Relaxed structures: Fm-3m CaS(100) on Pm-3m PbTiO3(100)

5 cells of CaS(100) on 5 of PbTiO3(100), with [03-1] along [012]; the film is strained by −2.2% and −2.2% in the plane and +1.0% along its normal. The learned potential PET-MAD placed the film on the substrate, for up to three pairs of terminations. DFT then relaxed up to 6 Å on each side of the interface, with the rest of the substrate held and the rest of the film rigid, and the same atoms of each slab alone.

The interface (35 Ca, 75 O, 25 Pb, 35 S and 25 Ti atoms), relaxed in r2SCAN+rVV10:
195
Lattice="3.9296 7.8592 0 -7.8592 3.9296 0 0 0 51.2" pbc="T T F"
O -2.101 1.958 6.801
Pb -7.421 3.977 6.816
Pb -3.491 3.977 6.816
Pb 0.438 3.977 6.816
O -6.03 5.888 6.801
O -2.101 5.888 6.801
O 1.829 5.888 6.801
Pb -3.491 7.907 6.816
Pb 0.438 7.907 6.816
O -2.101 9.817 6.801
O -0.039 1.934 8.722
Ti -1.837 1.986 8.675
O -6.017 3.921 8.684
O -2.087 3.921 8.684
O 1.842 3.921 8.684
Ti -5.766 5.916 8.675
O -3.969 5.864 8.722
Ti -1.837 5.916 8.675
O -0.039 5.864 8.722
Ti 2.093 5.916 8.675
O -2.087 7.851 8.684
O 1.842 7.851 8.684
O -3.969 9.793 8.722
Ti -1.837 9.846 8.675
O -0.039 9.793 8.722
O -2.051 1.951 10.698
Pb -7.649 3.962 10.73
Pb -3.72 3.962 10.73
Pb 0.21 3.962 10.73
O -5.981 5.88 10.698
O -2.051 5.88 10.698
O 1.879 5.88 10.698
Pb -3.72 7.891 10.73
Pb 0.21 7.891 10.73
O -2.051 9.81 10.698
O -3.93 1.965 12.658
Ti -1.965 1.965 12.658
O 0 1.965 12.658
O -5.894 3.93 12.658
O -1.965 3.93 12.658
O 1.965 3.93 12.658
Ti -5.894 5.894 12.658
O -3.93 5.894 12.658
Ti -1.965 5.894 12.658
O 0 5.894 12.658
Ti 1.965 5.894 12.658
O -1.965 7.859 12.658
O 1.965 7.859 12.658
O -3.93 9.824 12.658
Ti -1.965 9.824 12.658
Pb 0 0 14.623
O -1.965 1.965 14.623
Pb -3.93 3.93 14.623
Pb 0 3.93 14.623
O -5.894 5.894 14.623
O -1.965 5.894 14.623
O 1.965 5.894 14.623
Pb -3.93 7.859 14.623
Pb 0 7.859 14.623
O -1.965 9.824 14.623
O -3.93 1.965 16.588
Ti -1.965 1.965 16.588
O 0 1.965 16.588
O -5.894 3.93 16.588
O -1.965 3.93 16.588
O 1.965 3.93 16.588
Ti -5.894 5.894 16.588
O -3.93 5.894 16.588
Ti -1.965 5.894 16.588
O 0 5.894 16.588
Ti 1.965 5.894 16.588
O -1.965 7.859 16.588
O 1.965 7.859 16.588
O -3.93 9.824 16.588
Ti -1.965 9.824 16.588
Pb 0 0 18.553
O -1.965 1.965 18.553
Pb -3.93 3.93 18.553
Pb 0 3.93 18.553
O -5.894 5.894 18.553
O -1.965 5.894 18.553
O 1.965 5.894 18.553
Pb -3.93 7.859 18.553
Pb 0 7.859 18.553
O -1.965 9.824 18.553
O -1.93 7.859 20.444
Ti -2.036 9.73 20.439
Ti -2.039 1.906 20.492
O -3.886 2.043 20.47
O 0.022 2.051 20.485
O -5.861 3.984 20.52
O -1.897 3.976 20.493
Ti -5.983 5.834 20.495
Ti 1.924 5.83 20.514
Ti -1.992 5.86 20.501
O 0.041 5.904 20.515
O -5.845 7.895 20.482
O -3.915 9.85 20.472
O -3.886 5.933 20.594
O 1.998 7.899 20.557
O -1.903 9.792 22.322
O -1.857 2.174 22.539
Pb -4 3.899 22.46
Pb -0.098 3.887 22.48
O -5.971 6.088 22.531
O -1.813 5.833 22.6
O 1.979 5.801 22.593
Pb -4.064 7.725 22.555
Pb 3.737 7.776 22.672
Pb 0.041 7.609 22.832
O -5.884 3.916 24.117
Ti -1.986 9.75 24.081
O -3.947 2.066 24.248
O -3.93 5.913 24.343
O -3.823 9.873 24.288
Ti -2.118 1.984 24.385
Ti -6.032 5.721 24.382
O -1.874 7.922 24.353
O 2.028 8.012 24.38
Ti -2.14 5.866 24.482
Ti 2.039 5.683 24.555
O 0.037 1.914 24.704
O -2.029 4.03 24.817
O 0.221 6.016 24.776
O -5.737 7.816 24.787
Ca -0.418 1.063 27.09
S -5.572 4.593 27.081
S 2.979 6.139 27.084
S -2.458 6.829 27.117
Ca -2.779 4.091 27.189
Ca 0.24 6.491 27.163
Ca -5.231 7.355 27.18
S 0.744 9.27 27.164
Ca -2.051 9.627 27.333
S -0.068 3.765 27.43
S -0.463 0.983 30.04
Ca -5.589 4.581 30.03
Ca 3.018 6.129 30.047
Ca 0.737 9.263 30.042
S -2.061 9.655 30.026
Ca -0.084 3.758 30.099
S -2.862 4.146 30.071
S 0.294 6.538 30.066
Ca -2.442 6.868 30.055
S -5.163 7.315 30.057
Ca -0.479 1.012 32.911
S -0.086 3.763 32.911
Ca -2.837 4.156 32.911
S -5.587 4.549 32.911
S 3.058 6.121 32.911
Ca 0.307 6.514 32.911
S -2.444 6.907 32.911
Ca -5.194 7.3 32.911
S 0.7 9.264 32.911
Ca -2.051 9.657 32.911
S -0.479 1.012 35.781
Ca -0.086 3.763 35.781
S -2.837 4.156 35.781
Ca -5.587 4.549 35.781
Ca 3.058 6.121 35.781
S 0.307 6.514 35.781
Ca -2.444 6.907 35.781
S -5.194 7.3 35.781
Ca 0.7 9.264 35.781
S -2.051 9.657 35.781
Ca -0.479 1.012 38.651
S -0.086 3.763 38.651
Ca -2.837 4.156 38.651
S -5.587 4.549 38.651
S 3.058 6.121 38.651
Ca 0.307 6.514 38.651
S -2.444 6.907 38.651
Ca -5.194 7.3 38.651
S 0.7 9.264 38.651
Ca -2.051 9.657 38.651
S -0.474 1.013 41.494
Ca -0.08 3.764 41.526
S -2.832 4.157 41.494
Ca -5.581 4.55 41.526
S 0.312 6.514 41.494
Ca -2.437 6.908 41.526
S -5.19 7.3 41.494
Ca 0.706 9.265 41.526
S -2.046 9.658 41.494
Ca -4.795 10.051 41.526
Ca -0.473 1.011 44.312
Ca -2.831 4.155 44.312
Ca 0.312 6.512 44.312
Ca -5.189 7.298 44.312
Ca -2.045 9.656 44.312
S -0.08 3.763 44.397
S -5.582 4.548 44.397
S -2.438 6.906 44.397
S 0.706 9.264 44.397
S -4.796 10.05 44.397

The strained slab of Fm-3m CaS(100) alone (35 Ca and 35 S atoms), relaxed in r2SCAN+rVV10:
70
Lattice="3.9296 7.8592 0 -7.8592 3.9296 0 0 0 30.24" pbc="T T F"
S -0.086 3.763 6.504
S -5.587 4.549 6.504
S 3.058 6.121 6.504
S -2.444 6.907 6.504
S 0.7 9.265 6.504
Ca -0.479 1.012 6.599
Ca -2.837 4.156 6.599
Ca 0.307 6.514 6.599
Ca -5.194 7.3 6.599
Ca -2.051 9.658 6.6
S -0.48 1.013 9.4
Ca -0.087 3.764 9.378
S -2.838 4.157 9.4
Ca -5.589 4.55 9.378
Ca 3.056 6.122 9.378
S 0.306 6.515 9.4
Ca -2.445 6.907 9.378
S -5.196 7.301 9.4
Ca 0.699 9.265 9.378
S -2.052 9.658 9.4
Ca -0.482 1.014 12.249
S -0.089 3.765 12.249
Ca -2.839 4.158 12.249
S -5.59 4.551 12.249
S 3.055 6.123 12.249
Ca 0.304 6.516 12.249
S -2.446 6.909 12.249
Ca -5.197 7.302 12.249
S 0.697 9.266 12.249
Ca -2.053 9.659 12.249
S -0.482 1.014 15.119
Ca -0.089 3.765 15.119
S -2.839 4.158 15.119
Ca -5.59 4.551 15.119
Ca 3.055 6.123 15.119
S 0.304 6.516 15.119
Ca -2.446 6.909 15.119
S -5.197 7.302 15.119
Ca 0.697 9.266 15.119
S -2.053 9.659 15.119
Ca -0.482 1.014 17.988
S -0.089 3.765 17.988
Ca -2.839 4.158 17.988
S -5.59 4.551 17.988
S 3.055 6.123 17.988
Ca 0.304 6.516 17.988
S -2.446 6.909 17.988
Ca -5.197 7.302 17.988
S 0.697 9.266 17.988
Ca -2.053 9.659 17.988
S -0.477 1.015 20.832
S -2.835 4.159 20.832
S 0.309 6.516 20.832
S -5.192 7.302 20.832
S -2.049 9.66 20.832
Ca -0.082 3.766 20.863
Ca -5.584 4.552 20.863
Ca 3.061 6.124 20.863
Ca -2.44 6.91 20.863
Ca 0.704 9.267 20.863
Ca -0.476 1.013 23.649
Ca -2.834 4.157 23.649
Ca 0.31 6.514 23.649
Ca -5.192 7.3 23.649
Ca -2.048 9.658 23.649
S -0.083 3.765 23.735
S -5.585 4.551 23.735
S 3.061 6.122 23.735
S -2.441 6.908 23.735
S 0.703 9.266 23.735

The interface (35 Ca, 75 O, 25 Pb, 35 S and 25 Ti atoms), relaxed in r2SCAN+rVV10:
195
Lattice="3.9296 7.8592 0 -7.8592 3.9296 0 0 0 51.2" pbc="T T F"
O -3.872 2.022 6.651
O 0.057 2.022 6.651
O -5.832 3.98 6.655
O -1.902 3.98 6.655
O -3.872 5.951 6.651
O 0.057 5.951 6.651
O -5.832 7.91 6.655
O -1.902 7.91 6.655
O 2.028 7.91 6.655
O -3.872 9.881 6.651
Ti -2.044 1.895 6.795
Ti -5.974 5.824 6.795
Ti -2.044 5.824 6.795
Ti 1.885 5.824 6.795
Ti -2.044 9.754 6.795
Pb -4.052 3.829 8.487
Pb -0.123 3.828 8.487
Pb -4.052 7.758 8.487
Pb -0.123 7.758 8.487
Pb 3.807 7.758 8.487
O -1.912 2.011 8.62
O -5.841 5.941 8.62
O -1.912 5.941 8.62
O 2.018 5.941 8.62
O -1.912 9.871 8.62
Ti -2.035 1.903 10.64
O -3.887 2.012 10.618
O 0.042 2.012 10.618
O -5.838 3.965 10.62
O -1.908 3.965 10.62
Ti -5.965 5.833 10.64
Ti -2.035 5.833 10.64
Ti 1.895 5.833 10.64
O -3.887 5.941 10.618
O 0.043 5.941 10.618
O -5.838 7.894 10.62
O -1.908 7.894 10.62
O 2.021 7.894 10.62
Ti -2.035 9.762 10.64
O -3.887 9.871 10.618
Pb 0 0 12.56
O -1.965 1.965 12.56
Pb -3.93 3.93 12.56
Pb 0 3.93 12.56
O -5.894 5.894 12.56
O -1.965 5.894 12.56
O 1.965 5.894 12.56
Pb -3.93 7.859 12.56
Pb 0 7.859 12.56
O -1.965 9.824 12.56
O -3.93 1.965 14.525
Ti -1.965 1.965 14.525
O 0 1.965 14.525
O -5.894 3.93 14.525
O -1.965 3.93 14.525
O 1.965 3.93 14.525
Ti -5.894 5.894 14.525
O -3.93 5.894 14.525
Ti -1.965 5.894 14.525
O 0 5.894 14.525
Ti 1.965 5.894 14.525
O -1.965 7.859 14.525
O 1.965 7.859 14.525
O -3.93 9.824 14.525
Ti -1.965 9.824 14.525
Pb 0 0 16.49
O -1.965 1.965 16.49
Pb -3.93 3.93 16.49
Pb 0 3.93 16.49
O -5.894 5.894 16.49
O -1.965 5.894 16.49
O 1.965 5.894 16.49
Pb -3.93 7.859 16.49
Pb 0 7.859 16.49
O -1.965 9.824 16.49
O -3.93 1.965 18.455
Ti -1.965 1.965 18.455
O 0 1.965 18.455
O -5.894 3.93 18.455
O -1.965 3.93 18.455
O 1.965 3.93 18.455
Ti -5.894 5.894 18.455
O -3.93 5.894 18.455
Ti -1.965 5.894 18.455
O 0 5.894 18.455
Ti 1.965 5.894 18.455
O -1.965 7.859 18.455
O 1.965 7.859 18.455
O -3.93 9.824 18.455
Ti -1.965 9.824 18.455
O -1.878 2.001 20.406
Pb -4.013 3.928 20.35
Pb -0.211 4.018 20.398
O -1.953 5.812 20.391
O 2.105 5.868 20.395
Pb 3.766 7.831 20.358
Pb -0.218 7.885 20.421
Pb -3.95 8.032 20.415
O -1.96 9.832 20.391
O -5.831 5.831 20.497
O 0.04 5.908 22.244
Ti -5.925 5.948 22.334
O -1.926 7.816 22.272
O 2.106 7.874 22.327
O -0.008 9.814 22.313
Ti -2.134 1.988 22.398
O -1.825 3.907 22.422
Ti 1.849 5.938 22.415
O -3.885 9.824 22.426
O 0.094 1.962 22.547
Ti -2.008 5.934 22.524
O -5.768 7.838 22.479
O -3.909 5.762 22.594
Ti -2.035 9.8 22.582
O -5.87 3.936 22.688
Pb 3.717 7.942 24.11
O -1.917 1.907 24.273
Pb -0.362 3.659 24.302
O -1.682 5.921 24.316
O 2.013 5.971 24.266
Pb -4.278 4.286 24.386
Pb -0.179 7.853 24.378
Pb -4.432 8.046 24.437
O -1.86 9.527 24.359
O -5.772 6.003 24.675
Ca -5.908 6.014 27.085
S -0.784 2.494 27.361
Ca -3.512 2.885 27.44
S -6.276 3.28 27.352
S 2.365 4.834 27.358
Ca -0.417 5.245 27.43
S -3.149 5.64 27.364
S 0.013 7.984 27.356
Ca -2.729 8.413 27.411
Ca 2.77 7.575 27.458
Ca -0.752 2.486 30.214
S -3.518 2.87 30.225
Ca -6.271 3.297 30.205
Ca 2.365 4.811 30.21
S -0.391 5.245 30.219
Ca -3.165 5.637 30.201
S -5.891 6.021 30.209
S 2.751 7.585 30.225
S -2.734 8.391 30.216
Ca 0.005 7.986 30.251
S -0.778 2.485 33.075
Ca -3.528 2.878 33.075
S -6.279 3.271 33.075
S 2.366 4.843 33.075
Ca -0.385 5.236 33.075
S -3.135 5.629 33.075
Ca -5.886 6.022 33.075
Ca 2.759 7.594 33.075
S 0.008 7.987 33.075
Ca -2.742 8.38 33.075
Ca -0.778 2.485 35.945
S -3.528 2.878 35.945
Ca -6.279 3.271 35.945
Ca 2.366 4.843 35.945
S -0.385 5.236 35.945
Ca -3.135 5.629 35.945
S -5.886 6.022 35.945
S 2.759 7.594 35.945
Ca 0.008 7.987 35.945
S -2.742 8.38 35.945
S -0.778 2.485 38.814
Ca -3.528 2.878 38.814
S -6.279 3.271 38.814
S 2.366 4.843 38.814
Ca -0.385 5.236 38.814
S -3.135 5.629 38.814
Ca -5.886 6.022 38.814
Ca 2.759 7.594 38.814
S 0.008 7.987 38.814
Ca -2.742 8.38 38.814
Ca -0.771 2.486 41.689
S -3.524 2.879 41.658
Ca -6.273 3.272 41.689
Ca 2.372 4.844 41.689
S -0.38 5.237 41.658
Ca -3.129 5.63 41.689
S -5.882 6.023 41.658
S 2.764 7.595 41.658
Ca 0.015 7.988 41.689
S -2.738 8.38 41.658
Ca -3.523 2.877 44.476
Ca -0.379 5.235 44.476
Ca -5.881 6.021 44.476
Ca 2.765 7.592 44.476
Ca -2.737 8.378 44.476
S -0.772 2.485 44.561
S -6.273 3.271 44.561
S 2.372 4.843 44.561
S -3.13 5.628 44.561
S 0.014 7.986 44.561
